Relaxed surfaces of Sr4IrO6 (R-3c)

Miller indices refer to the conventional cell with roughly a = 9.7 Å, c = 11.9 Å. A slab's termination, or an adsorbate's site, needn't be the most stable one. Unless it was free, the lattice is the bulk crystal's, which may come from another functional.

A (11-20) slab with CO added as an adsorbate (1 C, 4 Ir, 25 O and 16 Sr atoms, net moment 4 μB), relaxed in r2SCAN with the first 15 atoms held:
46
Lattice="6.8541 0 0 -0.0505 9.7024 0 0 0 23.8981" pbc="T T F"
O 0.379 6.008 6.644
O 2.83 8.718 6.644
Sr 0.903 0.748 6.717
Sr 2.357 4.275 6.717
Sr 5.032 7.362 7.079
O 2.906 1.875 7.318
O 0.354 3.148 7.318
O 5.485 0.074 7.606
O 4.629 4.949 7.606
Sr 5.057 2.511 8.041
Ir 3.435 0.087 8.227
Ir 6.679 4.937 8.227
Sr 1.605 7.363 8.229
O 1.471 0.018 8.943
O 1.788 5.006 8.942
O 6.314 6.656 9.264
O 3.751 8.07 9.26
Sr 1.627 2.512 9.676
O 3.959 1.186 9.873
O 6.154 3.836 9.873
Sr 4.104 5.548 10.055
Sr 5.963 9.178 10.055
Sr 0.681 5.552 11.348
Sr 2.543 9.167 11.347
O 0.518 1.188 11.517
O 2.723 3.836 11.523
Sr 5.046 2.511 11.72
O 2.903 6.655 12.136
O 0.33 8.079 12.136
O 4.885 0.011 12.464
O 5.222 4.998 12.456
Ir 0.004 0.091 13.158
Ir 3.26 4.933 13.169
Sr 5.051 7.358 13.167
Sr 1.621 2.516 13.352
O 2.046 0.08 13.782
O 1.206 4.952 13.793
O 6.324 1.857 14.07
O 3.78 3.139 14.074
Sr 1.646 7.345 14.375
Sr 4.304 0.757 14.697
Sr 5.782 4.27 14.696
O 3.834 5.998 14.748
O 6.27 8.722 14.76
C 0.789 9.047 16.552
O 0.342 0.195 17.129

A (11-20) slab with CO added as an adsorbate (1 C, 4 Ir, 25 O and 16 Sr atoms, net moment 4 μB), relaxed in r2SCAN with the first 15 atoms held:
46
Lattice="6.8541 0 0 -0.0505 9.7024 0 0 0 23.8981" pbc="T T F"
O 0.379 6.008 6.644
O 2.83 8.718 6.644
Sr 0.903 0.748 6.717
Sr 2.357 4.275 6.717
Sr 5.032 7.362 7.079
O 2.906 1.875 7.318
O 0.354 3.148 7.318
O 5.485 0.074 7.606
O 4.629 4.949 7.606
Sr 5.057 2.511 8.041
Ir 3.435 0.087 8.227
Ir 6.679 4.937 8.227
Sr 1.605 7.363 8.229
O 1.471 0.018 8.943
O 1.788 5.006 8.942
O 6.313 6.655 9.263
O 3.75 8.07 9.261
Sr 1.629 2.511 9.675
O 3.959 1.188 9.873
O 6.152 3.839 9.876
Sr 4.101 5.549 10.058
Sr 5.963 9.176 10.056
Sr 0.676 5.553 11.342
Sr 2.541 9.174 11.345
O 0.528 1.184 11.516
O 2.727 3.837 11.531
Sr 5.054 2.506 11.724
O 2.894 6.659 12.136
O 0.324 8.069 12.138
O 4.898 0.011 12.455
O 5.209 5.001 12.472
Ir 0.004 0.086 13.168
Ir 3.249 4.941 13.181
Sr 5.036 7.364 13.178
Sr 1.623 2.502 13.336
O 2.054 0.08 13.789
O 1.202 4.952 13.779
O 6.321 1.884 14.06
O 3.763 3.163 14.109
Sr 1.609 7.368 14.325
Sr 4.337 0.747 14.724
Sr 5.802 4.27 14.696
O 3.806 6.006 14.762
O 6.262 8.722 14.755
C 2.864 2.666 16.456
O 2.039 3.408 16.698

A (11-20) slab with H2O added as an adsorbate (2 H, 4 Ir, 25 O and 16 Sr atoms, net moment 4 μB), relaxed in r2SCAN with the first 15 atoms held:
47
Lattice="6.8541 0 0 -0.0505 9.7024 0 0 0 23.8981" pbc="T T F"
O 0.379 6.008 6.644
O 2.83 8.718 6.644
Sr 0.903 0.748 6.717
Sr 2.357 4.275 6.717
Sr 5.032 7.362 7.079
O 2.906 1.875 7.318
O 0.354 3.148 7.318
O 5.485 0.074 7.606
O 4.629 4.949 7.606
Sr 5.057 2.511 8.041
Ir 3.435 0.087 8.227
Ir 6.679 4.937 8.227
Sr 1.605 7.363 8.229
O 1.471 0.018 8.943
O 1.788 5.006 8.942
O 6.318 6.669 9.262
O 3.745 8.071 9.258
Sr 1.64 2.498 9.662
O 3.969 1.167 9.884
O 6.166 3.839 9.882
Sr 4.102 5.581 10.062
Sr 5.952 9.161 10.083
Sr 0.676 5.589 11.306
Sr 2.525 9.127 11.372
O 0.535 1.097 11.533
O 2.787 3.821 11.452
Sr 5.055 2.522 11.721
O 2.925 6.727 12.12
O 0.265 8.063 12.253
O 4.879 0.034 12.544
O 5.209 5.028 12.469
Ir 3.279 4.915 13.12
Ir 6.814 0.123 13.247
Sr 1.633 2.511 13.245
Sr 5.037 7.359 13.333
O 1.286 4.87 13.617
O 1.918 0.077 13.871
O 6.337 1.882 14.078
O 3.788 3.12 14.051
Sr 1.65 7.172 14.373
Sr 4.164 0.9 14.734
Sr 5.854 4.303 14.731
O 3.754 5.911 14.768
O 5.935 9.051 15.039
H 6.328 8.259 15.457
O 6.551 6.522 15.666
H 5.742 6.618 16.181

A (11-20) slab with H2O added as an adsorbate (2 H, 4 Ir, 25 O and 16 Sr atoms, net moment 4 μB), relaxed in r2SCAN with the first 15 atoms held:
47
Lattice="6.8541 0 0 -0.0505 9.7024 0 0 0 23.8981" pbc="T T F"
O 0.379 6.008 6.644
O 2.83 8.718 6.644
Sr 0.903 0.748 6.717
Sr 2.357 4.275 6.717
Sr 5.032 7.362 7.079
O 2.906 1.875 7.318
O 0.354 3.148 7.318
O 5.485 0.074 7.606
O 4.629 4.949 7.606
Sr 5.057 2.511 8.041
Ir 3.435 0.087 8.227
Ir 6.679 4.937 8.227
Sr 1.605 7.363 8.229
O 1.471 0.018 8.943
O 1.788 5.006 8.942
O 6.314 6.658 9.262
O 3.748 8.071 9.264
Sr 1.643 2.51 9.67
O 3.959 1.188 9.869
O 6.159 3.839 9.877
Sr 4.1 5.55 10.054
Sr 5.952 9.178 10.056
Sr 0.666 5.558 11.338
Sr 2.52 9.164 11.355
O 0.542 1.162 11.515
O 2.791 3.823 11.519
Sr 5.064 2.531 11.711
O 2.87 6.638 12.111
O 0.286 8.064 12.181
O 4.868 0.05 12.45
O 5.229 5.047 12.491
Ir 6.835 0.109 13.167
Ir 3.249 4.948 13.178
Sr 4.972 7.387 13.172
Sr 1.661 2.495 13.317
O 1.238 4.908 13.733
O 2.019 0.055 13.814
O 6.331 1.902 14.027
O 3.78 3.207 14.115
Sr 1.485 7.318 14.391
Sr 4.291 0.796 14.686
Sr 5.891 4.25 14.689
O 3.63 6.126 14.803
O 6.152 8.848 14.8
H 4.867 6.374 15.55
H 5.994 7.486 15.707
O 5.876 6.509 15.862

A (11-20) slab with H2O added as an adsorbate (2 H, 4 Ir, 25 O and 16 Sr atoms, net moment 4 μB), relaxed in r2SCAN with the first 15 atoms held:
47
Lattice="6.8541 0 0 -0.0505 9.7024 0 0 0 23.8981" pbc="T T F"
O 0.379 6.008 6.644
O 2.83 8.718 6.644
Sr 0.903 0.748 6.717
Sr 2.357 4.275 6.717
Sr 5.032 7.362 7.079
O 2.906 1.875 7.318
O 0.354 3.148 7.318
O 5.485 0.074 7.606
O 4.629 4.949 7.606
Sr 5.057 2.511 8.041
Ir 3.435 0.087 8.227
Ir 6.679 4.937 8.227
Sr 1.605 7.363 8.229
O 1.471 0.018 8.943
O 1.788 5.006 8.942
O 6.315 6.652 9.268
O 3.752 8.067 9.252
Sr 1.636 2.507 9.668
O 3.964 1.19 9.871
O 6.152 3.85 9.891
Sr 4.089 5.552 10.077
Sr 5.965 9.162 10.05
Sr 0.667 5.571 11.343
Sr 2.56 9.164 11.352
O 0.524 1.171 11.473
O 2.739 3.832 11.557
Sr 5.081 2.488 11.715
O 2.9 6.693 12.117
O 0.313 8.055 12.134
O 4.905 0.008 12.469
O 5.161 4.969 12.554
Ir 0 0.088 13.137
Ir 3.225 4.984 13.21
Sr 5.028 7.371 13.216
Sr 1.637 2.457 13.292
O 2.05 0.09 13.755
O 1.241 4.962 13.783
O 6.303 1.922 13.936
O 3.659 3.232 14.308
Sr 1.611 7.432 14.323
O 3.771 6.029 14.786
O 6.288 8.739 14.764
Sr 5.889 4.198 14.87
Sr 4.526 0.762 14.98
H 3.587 3.37 15.275
O 4.841 2.674 16.563
H 4.773 2.747 17.515

A (11-20) slab with H2O added as an adsorbate (2 H, 4 Ir, 25 O and 16 Sr atoms, net moment 4 μB), relaxed in r2SCAN with the first 15 atoms held:
47
Lattice="6.8541 0 0 -0.0505 9.7024 0 0 0 23.8981" pbc="T T F"
O 0.379 6.008 6.644
O 2.83 8.718 6.644
Sr 0.903 0.748 6.717
Sr 2.357 4.275 6.717
Sr 5.032 7.362 7.079
O 2.906 1.875 7.318
O 0.354 3.148 7.318
O 5.485 0.074 7.606
O 4.629 4.949 7.606
Sr 5.057 2.511 8.041
Ir 3.435 0.087 8.227
Ir 6.679 4.937 8.227
Sr 1.605 7.363 8.229
O 1.471 0.018 8.943
O 1.788 5.006 8.942
O 6.319 6.659 9.262
O 3.749 8.066 9.26
Sr 1.61 2.518 9.663
O 3.954 1.174 9.884
O 6.157 3.836 9.869
Sr 4.124 5.56 10.068
Sr 5.964 9.161 10.067
Sr 2.56 9.142 11.33
Sr 0.692 5.596 11.373
O 0.427 1.203 11.519
O 2.721 3.872 11.478
Sr 5.039 2.493 11.698
O 0.331 8.093 12.122
O 2.972 6.686 12.199
O 5.278 4.983 12.455
O 4.861 9.662 12.53
Ir 3.306 4.907 13.146
Ir 0.027 0.084 13.184
Sr 1.572 2.575 13.262
Sr 5.115 7.336 13.305
O 1.973 0.158 13.679
O 1.257 4.969 13.813
O 3.785 3.098 13.96
O 6.347 1.782 14.158
Sr 1.895 7.366 14.459
Sr 4.132 0.816 14.693
Sr 5.835 4.196 14.688
O 3.93 5.776 14.803
O 6.649 8.534 14.909
H 5.841 8.627 15.445
O 3.97 8.373 15.627
H 4.121 7.477 15.948

A (11-20) slab (4 Ir, 24 O and 16 Sr atoms, net moment 4 μB), relaxed in r2SCAN with the first 15 atoms held:
44
Lattice="6.8541 0 0 -0.0505 9.7024 0 0 0 23.8981" pbc="T T F"
O 0.379 6.008 6.644
O 2.83 8.718 6.644
Sr 0.903 0.748 6.717
Sr 2.357 4.275 6.717
Sr 5.032 7.362 7.079
O 2.906 1.875 7.318
O 0.354 3.148 7.318
O 5.485 0.074 7.606
O 4.629 4.949 7.606
Sr 5.057 2.511 8.041
Ir 3.435 0.087 8.227
Ir 6.679 4.937 8.227
Sr 1.605 7.363 8.229
O 1.471 0.018 8.943
O 1.788 5.006 8.942
O 6.313 6.656 9.263
O 3.75 8.071 9.263
Sr 1.63 2.511 9.679
O 3.96 1.187 9.874
O 6.153 3.837 9.873
Sr 4.1 5.549 10.056
Sr 5.964 9.178 10.058
Sr 0.674 5.548 11.343
Sr 2.536 9.178 11.344
O 0.533 1.187 11.526
O 2.726 3.837 11.526
Sr 5.056 2.513 11.722
O 2.888 6.656 12.135
O 0.325 8.071 12.139
O 4.898 0.017 12.458
O 5.215 5.006 12.456
Ir 0.008 0.087 13.174
Ir 3.252 4.938 13.172
Sr 5.033 7.363 13.171
Sr 1.63 2.512 13.358
O 2.057 0.075 13.796
O 1.202 4.951 13.793
O 6.332 1.875 14.082
O 3.781 3.15 14.081
Sr 1.607 7.362 14.321
Sr 4.328 0.749 14.683
Sr 5.784 4.277 14.683
O 3.807 6.008 14.756
O 6.257 8.719 14.757

A (11-20) slab with CO added as an adsorbate (1 C, 4 Ir, 25 O and 16 Sr atoms, net moment 4 μB), relaxed in r2SCAN with the first 22 atoms held:
46
Lattice="6.8541 0 0 -0.0505 9.7024 0 0 0 23.8981" pbc="T T F"
O 0.386 6.007 6.64
O 2.835 8.72 6.639
Sr 0.909 0.749 6.714
Sr 2.364 4.274 6.714
Sr 5.038 7.363 7.078
O 2.911 1.877 7.321
O 0.362 3.147 7.32
O 5.49 0.074 7.604
O 4.637 4.949 7.604
Sr 5.064 2.512 8.045
Ir 3.441 0.087 8.225
Ir 6.685 4.937 8.225
Sr 1.611 7.363 8.222
O 1.479 0.018 8.94
O 1.793 5.006 8.94
O 6.319 6.656 9.26
O 3.757 8.07 9.259
Sr 1.636 2.512 9.677
O 3.968 1.184 9.875
O 6.159 3.839 9.874
Sr 4.106 5.55 10.057
Sr 5.97 9.176 10.057
Sr 2.546 9.171 11.322
Sr 0.737 5.527 11.354
O 0.543 1.198 11.478
O 2.778 3.84 11.519
Sr 5.047 2.532 11.723
O 0.316 8.058 12.076
O 2.926 6.64 12.259
O 4.899 0.027 12.425
O 5.28 5.013 12.595
Ir 0.009 0.108 13.106
Sr 5.034 7.389 13.145
Sr 1.72 2.489 13.277
Ir 3.338 4.949 13.361
O 2.042 0.103 13.722
O 1.349 4.912 13.866
O 6.37 1.848 14.025
O 3.84 3.15 14.138
Sr 1.436 7.473 14.302
Sr 4.328 0.635 14.722
O 6.236 8.78 14.696
Sr 6.01 4.059 14.779
C 3.828 5.91 15.144
O 3.604 7.189 15.26
O 4.39 5.295 16.088

A (11-20) slab (4 Ir, 24 O and 16 Sr atoms, net moment 4 μB), relaxed in HSE06+D4 with the first 22 atoms held:
44
Lattice="6.8541 0 0 -0.0505 9.7024 0 0 0 23.8981" pbc="T T F"
O 0.386 6.007 6.64
O 2.835 8.72 6.639
Sr 0.909 0.749 6.714
Sr 2.364 4.274 6.714
Sr 5.038 7.363 7.078
O 2.911 1.877 7.321
O 0.362 3.147 7.32
O 5.49 0.074 7.604
O 4.637 4.949 7.604
Sr 5.064 2.512 8.045
Ir 3.441 0.087 8.225
Ir 6.685 4.937 8.225
Sr 1.611 7.363 8.222
O 1.479 0.018 8.94
O 1.793 5.006 8.94
O 6.319 6.656 9.26
O 3.757 8.07 9.259
Sr 1.636 2.512 9.677
O 3.968 1.184 9.875
O 6.159 3.839 9.874
Sr 4.106 5.55 10.057
Sr 5.97 9.176 10.057
Sr 0.684 5.543 11.309
Sr 2.538 9.183 11.309
O 0.541 1.186 11.501
O 2.732 3.838 11.501
Sr 5.063 2.512 11.688
O 2.893 6.642 12.106
O 0.33 8.084 12.105
O 4.919 0.013 12.426
O 5.208 5.009 12.426
Ir 0.017 0.088 13.132
Ir 3.256 4.935 13.132
Sr 5.039 7.362 13.126
Sr 1.636 2.512 13.317
O 2.056 0.075 13.745
O 1.217 4.948 13.745
O 6.343 1.869 14.025
O 3.784 3.154 14.024
Sr 1.611 7.363 14.253
Sr 4.339 0.754 14.617
Sr 5.788 4.268 14.618
O 3.813 6.004 14.693
O 6.264 8.721 14.692

A (11-20) slab with CO added as an adsorbate (1 C, 4 Ir, 25 O and 16 Sr atoms, net moment 4 μB), relaxed in HSE06+D4 with the first 22 atoms held:
46
Lattice="6.8541 0 0 -0.0505 9.7024 0 0 0 23.8981" pbc="T T F"
O 0.386 6.007 6.64
O 2.835 8.72 6.639
Sr 0.909 0.749 6.714
Sr 2.364 4.274 6.714
Sr 5.038 7.363 7.078
O 2.911 1.877 7.321
O 0.362 3.147 7.32
O 5.49 0.074 7.604
O 4.637 4.949 7.604
Sr 5.064 2.512 8.045
Ir 3.441 0.087 8.225
Ir 6.685 4.937 8.225
Sr 1.611 7.363 8.222
O 1.479 0.018 8.94
O 1.793 5.006 8.94
O 6.319 6.656 9.26
O 3.757 8.07 9.259
Sr 1.636 2.512 9.677
O 3.968 1.184 9.875
O 6.159 3.839 9.874
Sr 4.106 5.55 10.057
Sr 5.97 9.176 10.057
Sr 0.744 5.524 11.325
Sr 2.543 9.181 11.291
O 0.543 1.199 11.454
O 2.784 3.835 11.494
Sr 5.048 2.532 11.69
O 0.314 8.074 12.046
O 2.933 6.626 12.223
O 4.91 0.031 12.395
O 5.271 5.029 12.563
Ir 0.013 0.114 13.065
Sr 5.029 7.398 13.093
Sr 1.73 2.481 13.24
Ir 3.337 4.943 13.304
O 2.043 0.106 13.674
O 1.369 4.908 13.813
O 6.384 1.846 13.975
O 3.843 3.165 14.077
Sr 1.431 7.485 14.243
O 6.239 8.782 14.633
Sr 4.344 0.646 14.658
Sr 6.022 4.056 14.702
C 3.835 5.908 15.081
O 3.582 7.168 15.202
O 4.435 5.308 16.001

A (01-12) slab (6 Ir, 36 O and 24 Sr atoms, net moment 6 μB), relaxed in r2SCAN with the first 26 atoms held:
66
Lattice="6.8541 0 0 -0.0861 9.7981 0 0 0 29.9734" pbc="T T F"
Sr 1.658 5.002 12.536
Sr 5.077 0.067 12.572
Sr 5.061 6.3 12.557
Sr 1.588 8.568 12.551
O 3.766 3.961 13.226
O 0.328 1.139 13.267
O 2.832 6.677 13.9
O 6.221 8.202 13.885
Sr 2.569 1.906 14.317
Sr 5.983 3.211 14.33
O 4.862 0.758 14.922
O 1.398 4.399 14.908
Ir 6.804 0.114 14.979
Ir 3.334 5.013 14.979
O 1.805 9.267 15.037
O 5.269 5.626 15.05
Sr 0.684 6.815 15.628
Sr 4.098 8.12 15.641
O 0.446 1.823 16.073
O 3.835 3.348 16.058
O 2.901 6.065 16.732
O 6.339 8.887 16.692
Sr 1.676 0.16 17.386
Sr 5.079 1.457 17.407
Sr 1.606 3.726 17.402
Sr 5.009 5.023 17.423
Sr 5.024 1.351 8.047
Sr 1.587 3.705 8.034
O 0.612 5.982 8.477
O 4.009 8.874 8.496
O 2.903 1.817 8.931
O 6.324 3.238 8.922
Sr 2.695 6.905 9.509
Sr 6.116 7.948 9.509
O 4.899 5.621 9.993
O 1.416 9.244 9.987
Ir 3.388 0.08 10.077
Ir 6.787 4.978 10.068
O 1.915 4.309 10.243
O 5.36 0.761 10.272
Sr 0.756 1.825 10.758
Sr 4.181 3.241 10.765
O 0.421 6.649 11.241
O 3.807 8.211 11.25
O 2.957 1.099 11.812
O 6.395 3.955 11.803
O 0.294 6.004 18.196
O 3.717 8.981 18.179
O 2.853 1.862 18.719
O 6.233 3.332 18.716
Sr 2.479 6.88 19.382
Sr 5.886 8.119 19.431
O 4.743 5.663 19.706
O 1.283 9.372 19.683
Ir 3.275 0.218 19.886
Ir 6.662 4.998 19.887
O 5.238 0.835 20.174
O 1.787 4.381 20.151
Sr 0.677 1.934 20.406
Sr 4.099 3.287 20.404
O 3.716 8.414 20.949
O 0.329 6.617 20.954
O 2.83 1.405 21.589
O 6.268 3.83 21.571
Sr 4.566 0.176 22.393
Sr 1.167 5.076 22.36

A (10-11) slab (4 Ir, 24 O and 16 Sr atoms, net moment 4 μB), relaxed in r2SCAN with the first 15 atoms held:
44
Lattice="6.8541 0 0 0.0178 6.8541 0 0 0 28.5854" pbc="T T F"
Ir 3.334 3.325 11.968
O 1.392 2.829 12.384
O 2.955 5.261 12.452
Sr 5.953 1.59 12.769
O 0.313 6.22 13.452
Sr 2.513 0.678 13.702
Sr 5.06 4.996 13.702
O 3.83 2.892 13.951
Sr 1.609 4.094 14.634
O 4.782 0.247 14.951
O 0.365 1.804 15.019
Ir 6.735 6.718 15.435
O 6.234 4.778 15.851
O 1.817 6.335 15.919
Sr 4.99 2.488 16.236
Sr 1.303 4.228 7.976
O 4.826 0.527 8.134
O 0.332 2.004 8.296
Ir 6.577 0.078 8.611
O 6.088 4.965 8.907
O 1.663 6.283 9.151
Sr 5.076 2.704 9.35
O 2.808 3.73 9.929
Sr 4.051 5.963 10.132
Sr 1.696 1.576 10.216
O 6.408 0.4 10.575
Sr 0.681 5.056 11.23
O 3.754 1.392 11.51
O 5.28 3.811 11.579
Sr 1.555 1.603 17.118
O 2.787 3.718 17.052
Sr 4.113 5.881 17.235
O 6.299 0.379 17.375
Sr 0.639 4.969 18.273
O 3.61 1.286 18.352
O 5.225 3.803 18.572
Ir 3.27 3.23 18.992
O 1.296 2.622 19.342
Sr 5.863 1.499 19.499
O 3.026 5.231 19.529
O 6.857 6.334 20.344
Sr 2.263 0.594 20.4
O 3.937 2.568 20.767
Sr 5.075 4.773 20.777

A (01-12) slab (6 Ir, 36 O and 24 Sr atoms, net moment 6 μB), relaxed in r2SCAN:
66
Lattice="6.8541 0 0 -0.0861 9.7981 0 0 0 29.9469" pbc="T T F"
Sr 5.366 0.37 7.627
Sr 4.886 6.224 7.967
O 0.355 1.37 8.443
O 4.013 3.924 8.473
O 6.009 8.311 8.777
O 2.891 6.616 9.008
Sr 2.52 2.061 9.558
Sr 6.084 3.262 9.71
O 4.852 0.829 9.868
Ir 6.813 0.141 10.047
O 1.424 4.348 10.033
Ir 3.359 4.98 10.082
O 5.353 5.701 10.179
O 1.781 9.319 10.199
Sr 0.783 6.861 10.349
Sr 4.052 8.202 10.679
O 0.461 1.747 11.263
O 3.886 3.36 11.293
O 6.272 8.887 11.695
O 2.909 6.027 11.775
Sr 5.046 1.467 12.546
Sr 5.085 5.14 12.537
Sr 1.623 0.072 12.559
Sr 1.656 3.771 12.556
O 3.699 8.914 13.218
O 0.312 6.148 13.315
O 6.255 3.4 13.823
O 2.812 1.803 13.883
Sr 2.503 6.856 14.338
Sr 5.903 8.155 14.35
O 4.784 5.735 14.894
O 1.323 9.326 14.948
Ir 3.351 0.17 14.973
O 5.293 0.812 14.999
Ir 6.735 5.069 14.973
O 1.832 4.404 15.053
Sr 0.714 1.984 15.597
Sr 4.114 3.283 15.609
O 0.361 6.739 16.124
O 3.804 8.336 16.064
O 6.304 3.991 16.632
O 2.917 1.225 16.729
Sr 5.08 0.269 17.387
Sr 1.532 4.999 17.41
Sr 4.96 6.368 17.391
Sr 1.57 8.672 17.401
O 3.707 4.112 18.172
O 0.345 1.252 18.252
O 2.73 6.779 18.654
O 6.156 8.392 18.684
Sr 2.564 1.937 19.267
Sr 5.833 3.278 19.598
O 4.835 0.819 19.748
O 1.263 4.438 19.768
Ir 6.744 0.2 19.899
Ir 3.258 5.159 19.865
O 5.192 5.791 19.914
O 1.765 9.31 20.079
Sr 0.532 6.877 20.237
Sr 4.097 8.078 20.389
O 3.726 3.523 20.939
O 0.607 1.828 21.17
O 2.604 6.215 21.474
O 6.261 8.769 21.504
Sr 1.73 3.915 21.98
Sr 1.251 9.769 22.319

A (22-43) slab (10 Ir, 60 O and 40 Sr atoms, net moment 12 μB), relaxed in r2SCAN with the first 44 atoms held:
110
Lattice="9.7057 0 0 4.7564 16.0916 0 0 0 26.4352" pbc="T T F"
Ir 9.513 14.712 11.335
O 4.615 8.897 11.914
Sr 11.963 9.565 11.872
Sr 8.883 11.59 11.939
O 5.808 6.169 12.109
O 7.788 13.971 12.149
Sr 2.306 0.536 12.341
O 2.983 5.582 12.313
Sr 10.191 6.418 12.341
O 3.56 11.614 12.278
Sr 8.931 2.547 12.415
O 6.433 3.383 12.442
Ir 4.708 4.482 12.378
Sr 7.111 8.429 12.414
O 9.606 9.112 12.365
O 14.272 15.945 12.391
O 10.612 13.443 12.478
O 3.609 2.796 12.646
O 6.385 11.085 12.606
O 4.802 0.068 12.841
Sr 5.29 13.467 12.817
Sr 11.915 15.492 12.884
Ir 4.66 10.344 13.421
O 9.467 4.529 14
Sr 7.111 5.197 13.958
Sr 4.03 7.222 14.024
O 0.955 1.802 14.195
O 2.935 9.603 14.235
O 7.836 1.214 14.399
Sr 5.338 2.05 14.426
O 8.413 7.246 14.363
Sr 11.915 12.26 14.427
Ir 9.561 0.115 14.463
Sr 2.258 4.061 14.5
O 4.754 4.744 14.45
O 9.419 11.577 14.477
Sr 8.835 14.271 14.5
O 6.337 15.107 14.528
O 5.76 9.075 14.564
O 11.238 6.718 14.692
O 13.218 14.519 14.732
Sr 10.142 9.099 14.903
O 4.705 11.792 14.927
Sr 7.062 11.124 14.969
Sr 7.19 2.575 7.441
O 9.374 1.718 7.853
O 5.297 1.364 8.04
O 9.533 8.748 8.118
Sr 2.046 1.18 8.191
O 12.677 14.209 8.208
O 5.671 15.023 8.192
O 8.298 4.54 8.251
O 6.328 12.228 8.337
Sr 10.37 15.199 8.347
O 1.456 3.872 8.449
Sr 12.22 9.446 8.378
Ir 4.64 13.264 8.363
Sr 7.105 8.178 8.537
Sr 8.853 11.243 8.496
O 3.601 11.569 8.591
Sr 10.032 6.164 8.738
O 4.78 8.552 8.839
Ir 9.528 3.136 9.232
Sr 13.661 16.087 9.741
O 9.433 13.267 9.751
Sr 7.119 14.032 9.782
O 7.832 2.378 10.02
O 10.699 10.596 10.032
O 7.756 9.929 10.13
O 11.387 7.747 10.219
Ir 9.555 8.858 10.223
Sr 5.343 10.699 10.216
O 8.424 16.028 10.17
O 0.977 1.791 10.324
O 4.746 4.33 10.323
Sr 11.93 12.765 10.334
O 4.729 13.504 10.29
Sr 7.2 4.868 10.422
O 8.333 7.153 10.39
Sr 4.082 6.932 10.472
O 11.264 15.462 10.543
Sr 5.407 1.781 10.573
Sr 2.399 3.787 10.687
O 9.697 4.478 10.805
Ir 9.496 5.939 15.505
O 4.604 0.177 15.981
Sr 8.773 2.916 16.162
Sr 2.151 0.973 16.253
O 7.63 5.279 16.3
Sr 5.368 13.856 16.282
O 3.773 2.753 16.417
Sr 3.819 9.77 16.372
O 10.551 13.427 16.423
O 9.554 0.272 16.536
O 10.601 4.614 16.543
Sr 7.211 7.807 16.473
Sr 11.939 15.808 16.512
O 11.294 10.763 16.575
Ir 9.58 11.749 16.645
O 7.761 13 16.552
O 4.365 7.246 16.731
O 8.487 10.196 16.741
Sr 5.297 4.626 16.808
O 9.582 7.385 16.845
O 6.446 2.328 16.852
Sr 2.051 6.565 17.225
Ir 4.852 1.35 17.544
Sr 9.062 14.453 18.163
O 3.28 0.503 18.309
O 5.939 0.108 18.533

A (12-32) slab (8 Ir, 48 O and 32 Sr atoms, net moment 10 μB), relaxed in r2SCAN with the first 34 atoms held:
88
Lattice="9.7057 0 0 -0.0964 11.908 0 0 0 26.5795" pbc="T T F"
O 1.003 2.989 11.211
O 3.657 1.153 11.334
Sr 2.306 5.077 11.252
Sr 2.258 10.972 11.294
Sr 5.386 3.072 11.541
O 4.615 10.322 11.453
O 6.481 0.69 11.75
O 9.606 10.613 11.858
Sr 7.111 9.949 12.027
O 5.808 7.671 12.122
Sr 0.485 7.956 12.307
O 2.983 7.128 12.426
Ir 4.756 0.103 12.682
Ir 4.708 6.057 12.682
O 6.433 4.986 12.938
Sr 8.931 4.158 13.057
O 3.609 4.444 13.242
Sr 2.306 2.165 13.337
O 9.516 1.502 13.506
O 2.935 11.424 13.614
Sr 4.03 9.043 13.823
O 4.802 1.793 13.911
O 5.76 10.962 14.03
Sr 7.159 1.142 14.07
Sr 7.111 7.038 14.112
O 8.413 9.126 14.153
O 9.467 6.387 14.271
Sr 0.437 11.045 14.359
O 1.532 8.663 14.569
O 4.754 6.678 14.677
Sr 2.258 6.014 14.845
O 0.955 3.736 14.94
Sr 5.338 4.021 15.125
O 7.836 3.193 15.245
Sr 2.315 9.592 7.798
O 9.443 9.241 7.99
O 2.758 7.31 8.133
Sr 6.871 9.103 8.094
Sr 7.262 3.076 8.306
Sr 4.147 5.459 8.296
O 4.566 10.107 8.39
O 8.575 5.051 8.592
O 5.918 7.061 8.653
O 9.549 2.354 8.81
Sr 0.517 6.928 8.756
O 4.97 2.578 8.881
O 1.706 4.469 8.979
Sr 2.351 2.086 9.222
O 0.896 11.509 9.351
Sr 5.445 0.055 9.593
O 7.714 10.96 9.617
Ir 9.622 4.004 9.839
Ir 9.483 9.985 9.823
Sr 4.176 8.187 10.135
O 1.496 8.93 10.15
O 8.461 8.437 10.422
Sr 7.139 6.164 10.473
O 7.856 3.412 10.699
O 4.653 5.412 10.731
Sr 8.934 1.026 10.92
O -0.034 5.688 11.065
Ir 9.614 2.106 15.505
Ir 9.491 7.995 15.528
O 1.723 1.136 15.793
Sr 4.049 0.275 15.853
O 8.546 0.393 16.026
Sr 7.175 10.142 16.115
O 4.544 9.474 16.309
O 7.695 7.303 16.397
Sr 8.853 4.955 16.635
O 9.573 9.619 16.942
O 3.912 5.025 17.025
O 0.739 6.825 16.958
O 4.824 2.654 17.143
Sr 2.158 8.807 17.08
Sr 2.372 3.193 17.174
Sr 5.298 7.175 17.203
O 9.648 2.578 17.529
Sr 7.119 1.827 17.58
O 5.722 11.668 17.62
Sr 0.732 0.018 17.662
O 2.911 11.039 17.844
Ir 5.561 4.389 18.005
Ir 4.732 10.106 18.124
O 6.489 9.167 18.359
Sr 8.465 7.941 18.476
O 6.983 5.325 18.643
O 3.882 8.61 18.829
